Relaxed surfaces of HfZrSb (I4/mmm)

Miller indices refer to the conventional cell with roughly a = 4.1 Å, c = 15.7 Å. A slab's termination, or an adsorbate's site, needn't be the most stable one. Unless it was free, the lattice is the bulk crystal's, which may come from another functional.

A (001) slab (4 Hf, 4 Sb and 4 Zr atoms), relaxed in RPBE:
12
Lattice="4.1622 0 0 0 4.1622 0 0 0 28.5742" pbc="T T F"
Zr 0 0 7.924
Sb 2.081 2.081 7.977
Hf 2.081 0 10.292
Hf 0 2.081 10.292
Sb 2.081 2.081 12.504
Zr 0 0 13.1
Zr 2.081 2.081 15.474
Sb 0 0 16.07
Hf 2.081 0 18.283
Hf 0 2.081 18.283
Sb 0 0 20.597
Zr 2.081 2.081 20.65

A (001) slab with CO added as an adsorbate (1 C, 16 Hf, 1 O, 16 Sb and 16 Zr atoms), relaxed in RPBE with the first 24 atoms held:
50
Lattice="8.3243 0 0 0 8.3243 0 0 0 28.5742" pbc="T T F"
Zr 0 0 6.674
Zr 4.162 0 6.674
Sb 2.081 2.081 6.727
Sb 6.243 2.081 6.727
Zr 0 4.162 6.674
Zr 4.162 4.162 6.674
Sb 2.081 6.243 6.727
Sb 6.243 6.243 6.727
Hf 2.081 0 9.042
Hf 6.243 0 9.042
Hf 0 2.081 9.042
Hf 4.162 2.081 9.042
Hf 2.081 4.162 9.042
Hf 6.243 4.162 9.042
Hf 0 6.243 9.042
Hf 4.162 6.243 9.042
Sb 2.081 2.081 11.254
Sb 6.243 2.081 11.254
Sb 2.081 6.243 11.254
Sb 6.243 6.243 11.254
Zr 0 0 11.85
Zr 4.162 0 11.85
Zr 0 4.162 11.85
Zr 4.162 4.162 11.85
Zr 2.081 2.082 14.223
Zr 6.243 2.081 14.214
Zr 2.081 6.243 14.219
Zr 6.243 6.244 14.218
Sb -0.001 0.004 14.833
Sb 4.163 0.004 14.833
Sb 4.164 4.16 14.832
Sb 8.323 4.16 14.832
Hf 6.243 0.282 17.03
Hf 0.275 2.083 17.039
Hf 3.887 2.083 17.039
Hf 6.243 3.883 17.028
Hf 2.081 4.447 17.027
Hf 4.44 6.245 17.033
Hf 8.047 6.245 17.033
Hf 2.081 8.043 17.029
Sb 0 4.165 19.319
Sb 4.162 4.165 19.319
Sb 0 8.323 19.319
Sb 4.162 8.323 19.319
Zr 6.243 2.082 19.483
Zr 2.081 6.244 19.496
Zr 6.243 6.244 19.492
Zr 2.081 2.083 19.598
C 2.081 2.088 21.861
O 2.081 2.091 23.025

A (001) slab (16 Hf, 16 Sb and 16 Zr atoms), relaxed in RPBE with the first 24 atoms held:
48
Lattice="8.3243 0 0 0 8.3243 0 0 0 28.5742" pbc="T T F"
Zr 0 0 6.674
Zr 4.162 0 6.674
Sb 2.081 2.081 6.727
Sb 6.243 2.081 6.727
Zr 0 4.162 6.674
Zr 4.162 4.162 6.674
Sb 2.081 6.243 6.727
Sb 6.243 6.243 6.727
Hf 2.081 0 9.042
Hf 6.243 0 9.042
Hf 0 2.081 9.042
Hf 4.162 2.081 9.042
Hf 2.081 4.162 9.042
Hf 6.243 4.162 9.042
Hf 0 6.243 9.042
Hf 4.162 6.243 9.042
Sb 2.081 2.081 11.254
Sb 6.243 2.081 11.254
Sb 2.081 6.243 11.254
Sb 6.243 6.243 11.254
Zr 0 0 11.85
Zr 4.162 0 11.85
Zr 0 4.162 11.85
Zr 4.162 4.162 11.85
Zr 2.081 2.079 14.22
Zr 6.243 2.08 14.221
Zr 2.081 6.242 14.221
Zr 6.243 6.241 14.221
Sb 0 4.161 14.822
Sb 4.162 4.161 14.822
Sb 0 8.323 14.821
Sb 4.162 8.323 14.821
Hf 2.081 0.019 17.039
Hf 4.183 2.079 17.039
Hf 8.303 2.079 17.039
Hf 2.081 4.14 17.039
Hf 6.243 4.181 17.039
Hf 0.02 6.242 17.039
Hf 4.142 6.242 17.039
Hf 6.243 8.302 17.039
Zr 2.081 2.08 19.402
Zr 6.243 2.079 19.403
Sb -0.001 4.161 19.356
Sb 4.163 4.161 19.356
Zr 2.081 6.241 19.403
Zr 6.243 6.242 19.403
Sb 0 8.323 19.355
Sb 4.162 8.323 19.355
